Relaxed crystal structures

LaAlN2 (P21/c), relaxed in r2SCAN:
{"group": "P2_1/c", "cell": {"a": 5.772, "b": 7.467, "c": 5.859, "beta": 111}, "sites": [["La", "4e", 0.3327, 0.5842, 0.1849], ["Al", "4e", 0.1033, 0.1427, 0.0968], ["N", "4e", 0.2432, 0.5841, 0.5584], ["N", "4e", 0.1896, 0.1737, 0.4318]]}

ScAl31N32 (P-43m), relaxed in r2SCAN:
{"group": "P-43m", "cell": {"a": 8.772}, "sites": [["Sc", "1a", 0, 0, 0], ["Al", "1b", 0.5, 0.5, 0.5], ["Al", "3c", 0, 0.5, 0.5], ["Al", "3d", 0.5, 0, 0], ["Al", "12i", 0.253, 0.253, 0.0008], ["Al", "12i", 0.2506, 0.2506, 0.5001], ["N", "4e", 0.1346, 0.1346, 0.1346], ["N", "4e", 0.6248, 0.6248, 0.6248], ["N", "12i", 0.3768, 0.3768, 0.1257], ["N", "12i", 0.1252, 0.1252, 0.6249]]}

AlN (P63mc), relaxed in r2SCAN:
{"group": "P6_3mc", "cell": {"a": 3.095, "c": 15.083}, "sites": [["Al", "2a", 0, 0, 0], ["Al", "2b", "1/3", "2/3", 0.1657], ["Al", "2b", "1/3", "2/3", 0.8329], ["N", "2a", 0, 0, 0.1252], ["N", "2b", "1/3", "2/3", 0.2916], ["N", "2b", "1/3", "2/3", 0.9587]]}
